Relaxed structures: Fm-3m Pt(110) on P-4m2 Ga2AsP(100) [zincblende (110)]

2 cells of Pt(110) on 1 of Ga2AsP(100), with [001] along [010]; the film is strained by −0.1% and −0.6% in the plane and +0.8% along its normal. The learned potential PET-MAD placed the film on the substrate, for up to three pairs of terminations. DFT then relaxed up to 6 Å on each side of the interface, with the rest of the substrate held and the rest of the film rigid, and the same atoms of each slab alone.

The interface (As6Ga12P6Pt18), relaxed in r2SCAN+rVV10:
42
Lattice="3.9122 0 0 0 5.5611 0 0 0 48" pbc="T T F"
As 0 0.17 6.697
Ga 1.956 4.547 7.432
Ga 0.007 1.435 8.819
P 1.962 2.784 8.966
As 0.004 0.038 10.858
Ga 1.96 4.15 10.916
Ga 0 1.439 12.843
P 1.956 2.781 12.843
As 0 0 14.8
Ga 1.956 4.122 14.8
Ga 0 1.439 16.756
P 1.956 2.781 16.756
As 0 0 18.712
Ga 1.956 4.122 18.712
Ga 0 1.439 20.668
P 1.956 2.781 20.668
As 0 0 22.624
Ga 1.956 4.122 22.624
P 1.956 2.743 24.524
Ga 3.911 1.426 24.622
Ga 1.959 4.155 26.361
As 0 0.017 26.624
P 1.907 3.112 28.468
Ga 3.893 0.343 29.116
Pt 1.941 1.661 30.12
Pt 1.934 4.503 30.184
Pt 3.89 0.334 31.7
Pt 3.89 3.107 31.671
Pt 1.933 1.728 33.041
Pt 1.933 4.498 33.047
Pt 3.889 0.324 34.453
Pt 3.89 3.106 34.456
Pt 1.933 1.712 35.85
Pt 1.933 4.493 35.85
Pt 3.889 0.322 37.222
Pt 3.889 3.102 37.222
Pt 1.934 1.712 38.617
Pt 1.934 4.492 38.617
Pt 3.894 0.32 40.116
Pt 3.894 3.1 40.116
Pt 1.939 1.709 41.309
Pt 1.939 4.49 41.309

The strained slab of Fm-3m Pt(110) alone (Pt18), relaxed in r2SCAN+rVV10:
18
Lattice="3.9122 0 0 0 5.5611 0 0 0 24" pbc="T T F"
Pt 1.931 1.715 6.571
Pt 1.931 4.495 6.571
Pt 3.886 0.325 7.764
Pt 3.886 3.106 7.765
Pt 1.927 1.717 9.256
Pt 1.927 4.498 9.256
Pt 3.882 0.327 10.616
Pt 3.882 3.108 10.616
Pt 1.925 1.718 12.008
Pt 1.925 4.498 12.008
Pt 3.882 0.327 13.38
Pt 3.882 3.108 13.38
Pt 1.926 1.717 14.775
Pt 1.926 4.498 14.775
Pt 3.886 0.325 16.274
Pt 3.886 3.106 16.274
Pt 1.932 1.714 17.467
Pt 1.932 4.495 17.467

The interface (As6Ga12P6Pt18), relaxed in r2SCAN+rVV10:
42
Lattice="3.9122 0 0 0 5.5611 0 0 0 48" pbc="T T F"
P 1.956 2.947 6.805
Ga 3.911 1.808 7.346
Ga 1.962 4.116 8.873
As 0.005 5.553 8.916
Ga 0.002 1.444 10.887
P 1.958 2.796 10.873
As 0 0 12.834
Ga 1.956 4.122 12.834
Ga 0 1.439 14.79
P 1.956 2.781 14.79
As 0 0 16.746
Ga 1.956 4.122 16.746
Ga 0 1.439 18.702
P 1.956 2.781 18.702
As 0 0 20.658
Ga 1.956 4.122 20.658
Ga 0 1.439 22.615
P 1.956 2.781 22.615
As 3.908 5.544 24.535
Ga 1.956 4.128 24.587
Ga 3.825 1.456 26.433
P 1.909 2.799 26.561
As 0.84 0.236 28.334
Ga 2.052 3.17 28.965
Pt 0.159 1.686 30.099
Pt 0.02 4.411 30.073
Pt 2.068 0.274 31.56
Pt 2.088 3.047 31.604
Pt 0.114 4.449 32.948
Pt 0.123 1.66 32.969
Pt 2.057 0.27 34.356
Pt 2.067 3.054 34.36
Pt 0.101 1.657 35.761
Pt 0.101 4.438 35.761
Pt 2.057 0.267 37.132
Pt 2.057 3.047 37.132
Pt 0.102 1.657 38.528
Pt 0.102 4.437 38.528
Pt 2.062 0.265 40.027
Pt 2.062 3.045 40.027
Pt 0.107 1.654 41.22
Pt 0.107 4.434 41.22
